Relaxed surfaces of MnCo2Ni2Al5 (R-3m)

Miller indices refer to the conventional cell with roughly a = 4.1 Å, c = 25.1 Å. A slab's termination, or an adsorbate's site, needn't be the most stable one. Unless it was free, the lattice is the bulk crystal's, which may come from another functional.

A (11-20) slab (60 Al, 24 Co, 12 Mn and 24 Ni atoms), relaxed in r2SCAN:
120
Lattice="7.0671 0 0 -2.3557 16.7743 0 0 0 24.4805" pbc="T T F"
Mn 3.534 0 6.869
Mn -1.178 8.387 6.869
Al 5.952 0.929 6.996
Al 3.471 7.458 6.996
Al 1.24 9.316 6.996
Al -1.24 15.845 6.996
Al 3.551 2.623 7.147
Al 1.178 4.194 7.12
Al 5.872 5.765 7.147
Al -1.16 11.01 7.147
Al 3.534 12.581 7.12
Al 1.16 14.152 7.147
Co 1.212 1.651 7.229
Co 1.144 6.736 7.229
Co 3.568 10.038 7.229
Co 3.499 15.123 7.229
Ni 5.91 3.344 7.292
Ni 3.513 5.043 7.292
Ni 1.198 11.731 7.292
Ni -1.198 13.43 7.292
Mn 0 0 9.114
Al 2.407 0.895 9.116
Al -0.052 7.492 9.116
Mn 2.356 8.387 9.114
Al 4.763 9.282 9.116
Al 2.304 15.879 9.116
Co 4.749 1.629 9.222
Al 0.031 2.564 9.201
Ni 2.37 3.355 9.233
Al 4.711 4.194 9.205
Ni -0.015 5.033 9.233
Al 2.325 5.823 9.201
Co 4.673 6.758 9.222
Co 0.038 10.016 9.222
Al 2.386 10.951 9.201
Ni 4.726 11.742 9.233
Al 0 12.581 9.205
Ni 2.341 13.42 9.233
Al 4.681 14.21 9.201
Co -0.038 15.145 9.222
Mn 3.534 0 11.182
Al 5.924 0.91 11.217
Co 1.219 1.638 11.223
Al 3.563 2.558 11.231
Ni 5.913 3.373 11.226
Al 1.178 4.194 11.235
Ni 3.51 5.014 11.226
Al 5.859 5.829 11.231
Co 1.137 6.749 11.223
Al 3.498 7.477 11.217
Mn -1.178 8.387 11.182
Al 1.213 9.297 11.217
Co 3.575 10.026 11.223
Al -1.148 10.945 11.231
Ni 1.202 11.76 11.226
Al 3.534 12.581 11.235
Ni -1.202 13.401 11.226
Al 1.148 14.216 11.231
Co 3.492 15.136 11.223
Al -1.213 15.864 11.217
Al 0.03 2.558 13.25
Al 4.711 4.194 13.246
Al 2.326 5.829 13.25
Al 2.386 10.945 13.25
Al 0 12.581 13.246
Al 4.681 14.216 13.25
Mn 0 0 13.299
Al 2.391 0.91 13.264
Co 4.753 1.638 13.258
Ni 2.38 3.373 13.255
Ni -0.024 5.014 13.255
Co 4.67 6.749 13.258
Al -0.035 7.477 13.264
Mn 2.356 8.387 13.299
Al 4.747 9.297 13.264
Co 0.041 10.026 13.258
Ni 4.735 11.76 13.255
Ni 2.332 13.401 13.255
Co -0.041 15.136 13.258
Al 2.321 15.864 13.264
Ni 5.904 3.355 15.247
Ni 3.519 5.033 15.247
Ni 1.193 11.742 15.247
Ni -1.193 13.42 15.247
Co 1.216 1.629 15.259
Al 3.564 2.564 15.28
Al 1.178 4.194 15.276
Al 5.859 5.823 15.28
Co 1.14 6.758 15.259
Co 3.572 10.016 15.259
Al -1.147 10.951 15.28
Al 3.534 12.581 15.276
Al 1.147 14.21 15.28
Co 3.496 15.145 15.259
Mn 3.534 0 15.366
Al 5.941 0.895 15.365
Al 3.482 7.492 15.365
Mn -1.178 8.387 15.366
Al 1.23 9.282 15.365
Al -1.23 15.879 15.365
Ni 2.376 3.344 17.189
Ni -0.02 5.043 17.189
Ni 4.732 11.731 17.189
Ni 2.335 13.43 17.189
Co 4.746 1.651 17.251
Al 0.018 2.623 17.334
Al 2.338 5.765 17.334
Co 4.677 6.736 17.251
Co 0.034 10.038 17.251
Al 2.373 11.01 17.334
Al 4.694 14.152 17.334
Co -0.034 15.123 17.251
Al 4.711 4.194 17.361
Al 0 12.581 17.361
Al 2.418 0.929 17.485
Al -0.063 7.458 17.485
Al 4.774 9.316 17.485
Al 2.293 15.845 17.485
Mn 0 0 17.612
Mn 2.356 8.387 17.612

A (1 0 -1 10) slab (50 Al, 20 Co, 10 Mn and 20 Ni atoms), relaxed in r2SCAN:
100
Lattice="4.0802 0 0 0 28.9191 0 0 0 22.6367" pbc="T T F"
Mn 2.04 8.639 6.996
Al 0 10.179 6.965
Mn 2.04 23.098 6.996
Al 0 24.639 6.965
Al 0 13.105 7.115
Al 0 27.564 7.115
Al 0 1.396 7.224
Al 0 4.225 7.223
Al 0 15.856 7.224
Al 0 18.685 7.223
Co 2.04 5.664 7.302
Al 0 7.044 7.282
Co 2.04 20.124 7.302
Al 0 21.503 7.282
Ni 2.04 0.015 7.371
Ni 2.04 2.832 7.373
Co 2.04 11.528 7.378
Ni 2.04 14.474 7.371
Ni 2.04 17.292 7.373
Co 2.04 25.987 7.378
Mn 0 11.485 9.145
Mn 0 25.944 9.145
Al 2.04 13.025 9.224
Al 2.04 27.484 9.224
Al 2.04 1.438 9.271
Ni 0 2.844 9.327
Al 2.04 4.274 9.312
Ni 0 5.7 9.347
Al 2.04 7.155 9.255
Co 0 8.608 9.269
Al 2.04 9.959 9.281
Al 2.04 15.898 9.271
Ni 0 17.304 9.327
Al 2.04 18.733 9.312
Ni 0 20.16 9.347
Al 2.04 21.614 9.255
Co 0 23.068 9.269
Al 2.04 24.418 9.281
Co 0 14.417 9.397
Co 0 28.877 9.397
Al 0 1.472 11.319
Al 0 4.297 11.345
Ni 2.04 5.739 11.316
Al 0 7.162 11.318
Ni 2.04 8.586 11.32
Al 0 10.027 11.292
Co 2.04 11.5 11.278
Al 0 12.852 11.318
Mn 2.04 14.392 11.318
Al 0 15.932 11.319
Al 0 18.757 11.345
Ni 2.04 20.198 11.316
Al 0 21.622 11.318
Ni 2.04 23.045 11.32
Al 0 24.486 11.292
Co 2.04 25.96 11.278
Al 0 27.311 11.318
Mn 2.04 28.851 11.318
Co 2.04 2.824 11.358
Co 2.04 17.284 11.358
Co 0 14.367 13.239
Co 0 28.826 13.239
Ni 0 8.624 13.289
Al 2.04 10.051 13.324
Ni 0 11.48 13.309
Ni 0 23.083 13.289
Al 2.04 24.51 13.324
Ni 0 25.94 13.309
Al 2.04 1.3 13.413
Al 2.04 4.366 13.356
Co 0 5.716 13.368
Al 2.04 7.17 13.382
Al 2.04 12.886 13.366
Al 2.04 15.759 13.413
Al 2.04 18.825 13.356
Co 0 20.176 13.368
Al 2.04 21.629 13.382
Al 2.04 27.346 13.366
Mn 0 2.84 13.492
Mn 0 17.299 13.492
Co 2.04 2.796 15.258
Co 2.04 8.66 15.335
Ni 2.04 11.492 15.264
Ni 2.04 14.31 15.266
Co 2.04 17.256 15.258
Co 2.04 23.12 15.335
Ni 2.04 25.952 15.264
Ni 2.04 28.769 15.266
Al 0 7.28 15.354
Al 0 10.099 15.414
Al 0 12.928 15.413
Al 0 21.74 15.354
Al 0 24.559 15.414
Al 0 27.387 15.413
Al 0 1.22 15.522
Al 0 15.679 15.522
Mn 2.04 5.686 15.64
Mn 2.04 20.145 15.64
Al 0 4.145 15.671
Al 0 18.604 15.671

A (10-17) slab (50 Al, 20 Co, 10 Mn and 20 Ni atoms), relaxed in r2SCAN:
100
Lattice="4.0802 0 0 0 23.5222 0 0 0 26.8794" pbc="T T F"
Mn 0 0.097 7.171
Al 2.04 1.698 7.192
Al 0 13.021 7.433
Co 0 2.888 7.821
Al 2.04 4.44 7.805
Co 2.04 14.596 7.834
Al 0 16.122 7.796
Ni 0 5.727 8.301
Ni 2.04 17.427 8.263
Al 2.04 7.125 8.411
Al 0 18.819 8.379
Ni 2.04 20.217 8.744
Ni 0 8.537 8.793
Al 2.04 9.945 8.805
Al 0 21.645 8.881
Co 2.04 23.172 8.879
Co 0 11.3 9.236
Al 2.04 12.62 9.286
Al 0 0.999 9.518
Mn 2.04 2.508 9.583
Mn 0 14.217 9.598
Al 0 3.986 9.916
Al 2.04 15.71 9.893
Co 2.04 5.305 10.282
Co 0 17.025 10.264
Al 0 6.802 10.422
Al 2.04 18.537 10.38
Ni 2.04 8.213 10.69
Ni 0 19.955 10.654
Al 2.04 21.383 10.869
Al 0 9.576 10.959
Ni 2.04 11.004 11.171
Ni 0 22.773 11.184
Al 2.04 0.652 11.408
Al 0 12.402 11.429
Co 2.04 13.84 11.642
Co 0 2.121 11.691
Al 2.04 3.441 11.993
Al 0 15.188 11.97
Mn 0 4.955 12.204
Mn 2.04 16.711 12.161
Al 2.04 6.458 12.4
Al 0 18.208 12.365
Co 0 7.796 12.732
Co 2.04 19.557 12.678
Al 2.04 9.278 12.928
Al 0 21.035 12.882
Ni 0 10.683 13.183
Ni 2.04 22.439 13.16
Al 0 0.312 13.439
Al 2.04 12.073 13.44
Ni 2.04 1.708 13.718
Ni 0 13.464 13.697
Al 0 3.111 13.997
Al 2.04 14.869 13.951
Co 0 16.351 14.147
Co 2.04 4.59 14.201
Al 0 5.939 14.514
Al 2.04 17.689 14.479
Mn 2.04 7.436 14.718
Mn 0 19.192 14.675
Al 0 8.958 14.909
Al 2.04 20.706 14.886
Co 2.04 10.307 15.237
Co 0 22.026 15.188
Al 0 11.745 15.451
Al 2.04 23.495 15.47
Ni 0 1.374 15.695
Ni 2.04 13.143 15.708
Al 0 14.57 15.921
Al 2.04 2.764 16.009
Ni 0 4.192 16.225
Ni 2.04 15.934 16.189
Al 2.04 5.609 16.499
Al 0 17.345 16.457
Co 0 7.122 16.615
Co 2.04 18.842 16.597
Al 2.04 8.436 16.986
Al 0 20.161 16.962
Mn 0 9.929 17.281
Mn 2.04 21.639 17.295
Al 0 23.148 17.361
Al 2.04 11.526 17.593
Co 0 12.847 17.644
Co 2.04 0.975 18
Al 0 2.502 17.998
Ni 2.04 3.929 18.135
Al 2.04 14.202 18.074
Ni 0 15.611 18.086
Al 0 5.327 18.5
Al 2.04 17.022 18.468
Ni 2.04 6.72 18.616
Ni 0 18.421 18.578
Co 2.04 9.55 19.045
Al 0 8.024 19.083
Al 2.04 19.707 19.074
Co 0 21.259 19.057
Al 0 11.125 19.447
Mn 0 0.527 19.708
Al 2.04 22.449 19.687

A (0001) slab (20 Al, 8 Co, 4 Mn and 8 Ni atoms, net moment 0.8 μB), relaxed in r2SCAN:
40
Lattice="4.0802 0 0 0 7.0671 0 0 0 31.0543" pbc="T T F"
Mn 0 0.107 7.264
Al 0 2.575 8.03
Al 2.04 5.66 8.05
Co 2.04 1.061 8.679
Co 0 4.776 8.957
Al 2.04 3.51 9.625
Al 0 0.017 9.778
Ni 0 2.386 10.475
Ni 2.04 5.877 10.517
Al 2.04 1.192 11.306
Al 0 4.706 11.375
Ni 2.04 3.533 12.15
Ni 0 0.009 12.176
Al 0 2.363 12.947
Al 2.04 5.885 12.962
Co 2.04 1.175 13.879
Co 0 4.714 13.909
Al 0 0.003 14.602
Al 2.04 3.531 14.589
Mn 0 2.356 15.527
Mn 2.04 5.889 15.527
Al 2.04 1.18 16.465
Al 0 4.708 16.453
Co 0 7.064 17.145
Co 2.04 3.536 17.175
Al 0 2.348 18.107
Al 2.04 5.894 18.092
Ni 2.04 1.178 18.904
Ni 0 4.703 18.878
Al 0 0.006 19.68
Al 2.04 3.52 19.748
Ni 2.04 5.902 20.538
Ni 0 2.325 20.579
Al 0 4.694 21.277
Al 2.04 1.202 21.43
Co 0 7.002 22.098
Co 2.04 3.65 22.375
Al 0 2.137 23.024
Al 2.04 6.119 23.004
Mn 0 4.605 23.791
